Relaxed surfaces of Cu2FeGeSe4 (I-42m)

Miller indices refer to the conventional cell with roughly a = 5.6 Å, c = 11.2 Å. A slab's termination, or an adsorbate's site, needn't be the most stable one. Unless it was free, the lattice is the bulk crystal's, which may come from another functional.

A (102) slab (20 Cu, 10 Fe, 10 Ge and 40 Se atoms), relaxed in RPBE:
80
Lattice="11.4333 0 0 5.7119 16.0702 0 0 0 22.2394" pbc="T T F"
Se 1.254 2.056 6.876
Se 6.971 2.056 6.876
Se 7.124 10.153 6.99
Se 12.841 10.153 6.99
Ge 5.558 12.081 6.97
Ge 11.275 12.081 6.97
Se 7.211 6.032 7.108
Se 12.927 6.032 7.108
Se 7.21 14.031 7.156
Se 12.926 14.031 7.156
Cu 6.126 8.124 7.635
Cu 11.842 8.124 7.635
Cu 0.416 0.002 7.691
Cu 6.133 0.002 7.691
Fe 6.316 3.954 8.059
Fe 12.033 3.954 8.059
Cu 2.5 2.004 8.936
Cu 8.217 2.004 8.936
Cu 8.447 10.166 9.004
Cu 14.163 10.166 9.004
Se 4.14 0.065 9.09
Se 9.857 0.065 9.09
Se 4.097 3.97 9.068
Se 9.814 3.97 9.068
Ge 2.838 6.133 9.126
Ge 8.555 6.133 9.126
Se 4.254 8.186 9.118
Se 9.97 8.186 9.118
Fe 8.512 14.057 9.14
Fe 14.229 14.057 9.14
Se 9.93 12.097 9.223
Se 15.647 12.097 9.223
Cu 5.656 4.051 10.934
Cu 11.373 4.051 10.934
Se 1.344 2.038 11.134
Se 7.061 2.038 11.134
Se 7.073 6.061 11.149
Se 12.79 6.061 11.149
Fe 5.652 8.068 11.11
Fe 11.369 8.068 11.11
Se 7.062 10.079 11.066
Se 12.779 10.079 11.066
Ge 5.554 0.03 11.156
Ge 11.271 0.03 11.156
Cu 5.632 12.086 11.244
Cu 11.349 12.086 11.244
Se 7.074 14.07 11.153
Se 12.79 14.07 11.153
Se 4.269 4.052 13.021
Se 9.986 4.052 13.021
Fe 2.791 2.136 13.142
Fe 8.508 2.136 13.142
Se 4.259 7.941 13.098
Se 9.975 7.941 13.098
Ge 8.561 10.001 13.085
Ge 14.278 10.001 13.085
Se 4.129 0.04 13.217
Se 9.846 0.04 13.217
Cu 2.735 5.947 13.235
Cu 8.452 5.947 13.235
Se 9.841 12.166 13.164
Se 15.557 12.166 13.164
Cu 8.273 14.133 13.335
Cu 13.99 14.133 13.335
Fe 6.387 12.259 14.054
Fe 12.103 12.259 14.054
Cu 0.414 0.112 14.605
Cu 6.13 0.112 14.605
Cu 6.141 8.011 14.567
Cu 11.858 8.011 14.567
Se 7.166 10.152 15.062
Se 12.883 10.152 15.062
Se 1.549 2.111 15.163
Se 7.266 2.111 15.163
Ge 5.582 4.075 15.292
Ge 11.299 4.075 15.292
Se 7.154 6.008 15.261
Se 12.871 6.008 15.261
Se 6.957 14.098 15.364
Se 12.674 14.098 15.364

A (102) slab with H added as an adsorbate (20 Cu, 10 Fe, 10 Ge, 1 H and 40 Se atoms, net moment 0.4 μB), relaxed in RPBE with the first 48 atoms held:
81
Lattice="11.4333 0 0 5.7119 16.0702 0 0 0 22.2394" pbc="T T F"
Se 1.269 2.06 5.608
Se 6.985 2.06 5.608
Se 7.131 10.166 5.744
Se 12.847 10.166 5.744
Ge 5.56 12.091 5.723
Ge 11.277 12.091 5.723
Se 7.214 6.051 5.852
Se 12.931 6.051 5.852
Se 7.209 14.045 5.897
Se 12.926 14.045 5.897
Cu 0.408 0.017 6.425
Cu 6.125 0.017 6.425
Cu 6.126 8.14 6.395
Cu 11.843 8.14 6.395
Fe 6.302 3.964 6.768
Fe 12.019 3.964 6.768
Cu 2.499 2.015 7.676
Cu 8.216 2.015 7.676
Se 4.137 0.07 7.829
Se 9.854 0.07 7.829
Se 4.106 3.974 7.822
Se 9.823 3.974 7.822
Cu 8.444 10.174 7.764
Cu 14.16 10.174 7.764
Ge 2.842 6.131 7.869
Ge 8.559 6.131 7.869
Se 4.253 8.19 7.874
Se 9.969 8.19 7.874
Fe 8.512 14.061 7.883
Fe 14.228 14.061 7.883
Se 9.934 12.104 7.975
Se 15.65 12.104 7.975
Cu 5.654 4.05 9.699
Cu 11.371 4.05 9.699
Se 7.071 10.08 9.83
Se 12.787 10.08 9.83
Ge 5.558 0.032 9.894
Ge 11.275 0.032 9.894
Se 1.35 2.041 9.879
Se 7.066 2.041 9.879
Se 7.075 6.063 9.892
Se 12.791 6.063 9.892
Fe 5.658 8.071 9.863
Fe 11.375 8.071 9.863
Se 7.074 14.078 9.893
Se 12.791 14.078 9.893
Cu 5.64 12.087 10.003
Cu 11.356 12.087 10.003
Se 4.247 4.037 11.763
Se 9.972 4.047 11.768
Ge 8.561 10.02 11.846
Fe 2.788 2.103 11.894
Fe 8.512 2.116 11.889
Se 4.26 7.94 11.853
Se 9.969 7.955 11.854
Ge 14.279 10 11.855
Se 9.846 12.167 11.918
Se 15.553 12.17 11.887
Se 4.129 0.011 11.971
Se 9.86 0.017 11.962
Cu 2.727 5.946 11.977
Cu 8.448 5.954 11.975
Cu 8.243 14.088 12.037
Cu 13.955 14.127 12.088
Fe 12.065 12.233 12.917
Fe 6.297 12.22 12.965
Cu 0.409 0.143 13.348
Cu 6.135 8 13.325
Cu 11.855 8.008 13.32
Cu 6.137 0.084 13.355
Se 1.55 2.131 13.926
Se 7.246 2.107 13.901
Se 7.187 10.124 13.85
Se 12.909 10.125 13.852
Ge 5.572 4.065 14.029
Ge 11.288 4.075 14.036
Se 7.153 5.992 14.006
Se 12.866 6 14.007
Se 12.712 14.099 14.157
Se 7.093 14.194 14.225
H 5.775 13.249 14.302

A (102) slab with H added as an adsorbate (20 Cu, 10 Fe, 10 Ge, 1 H and 40 Se atoms), relaxed in RPBE with the first 48 atoms held:
81
Lattice="11.4333 0 0 5.7119 16.0702 0 0 0 22.2394" pbc="T T F"
Se 1.269 2.06 5.608
Se 6.985 2.06 5.608
Se 7.131 10.166 5.744
Se 12.847 10.166 5.744
Ge 5.56 12.091 5.723
Ge 11.277 12.091 5.723
Se 7.214 6.051 5.852
Se 12.931 6.051 5.852
Se 7.209 14.045 5.897
Se 12.926 14.045 5.897
Cu 0.408 0.017 6.425
Cu 6.125 0.017 6.425
Cu 6.126 8.14 6.395
Cu 11.843 8.14 6.395
Fe 6.302 3.964 6.768
Fe 12.019 3.964 6.768
Cu 2.499 2.015 7.676
Cu 8.216 2.015 7.676
Se 4.137 0.07 7.829
Se 9.854 0.07 7.829
Se 4.106 3.974 7.822
Se 9.823 3.974 7.822
Cu 8.444 10.174 7.764
Cu 14.16 10.174 7.764
Ge 2.842 6.131 7.869
Ge 8.559 6.131 7.869
Se 4.253 8.19 7.874
Se 9.969 8.19 7.874
Fe 8.512 14.061 7.883
Fe 14.228 14.061 7.883
Se 9.934 12.104 7.975
Se 15.65 12.104 7.975
Cu 5.654 4.05 9.699
Cu 11.371 4.05 9.699
Se 7.071 10.08 9.83
Se 12.787 10.08 9.83
Ge 5.558 0.032 9.894
Ge 11.275 0.032 9.894
Se 1.35 2.041 9.879
Se 7.066 2.041 9.879
Se 7.075 6.063 9.892
Se 12.791 6.063 9.892
Fe 5.658 8.071 9.863
Fe 11.375 8.071 9.863
Se 7.074 14.078 9.893
Se 12.791 14.078 9.893
Cu 5.64 12.087 10.003
Cu 11.356 12.087 10.003
Se 4.251 4.035 11.751
Se 9.974 4.065 11.812
Se 4.259 7.949 11.844
Se 9.87 0.031 11.947
Fe 2.759 2.129 11.941
Fe 8.522 2.109 11.874
Se 9.971 7.938 11.855
Ge 8.562 10.001 11.851
Ge 14.264 10.003 11.862
Se 9.853 12.151 11.921
Se 15.536 12.159 11.896
Se 4.118 0.028 11.953
Cu 2.748 5.947 11.957
Cu 8.366 6.016 12.014
Cu 8.284 14.084 12.033
Cu 13.857 14.064 12.109
Cu 11.178 1.985 12.576
Fe 6.269 12.079 12.97
Fe 12.016 12.212 13.025
Cu 6.112 0.054 13.347
Cu 6.134 7.932 13.322
Cu 11.827 8.06 13.334
Se 7.246 2.071 13.877
Se 7.195 10.039 13.868
Se 12.939 10.122 13.897
Se 1.581 2.223 14.022
Ge 5.555 4.009 14.022
Se 12.953 6.108 14.015
Se 7.128 5.94 14.064
Se 6.97 14.117 14.099
Se 12.706 14.102 14.212
Ge 11.36 4.24 14.26
H 7.988 13.437 14.942
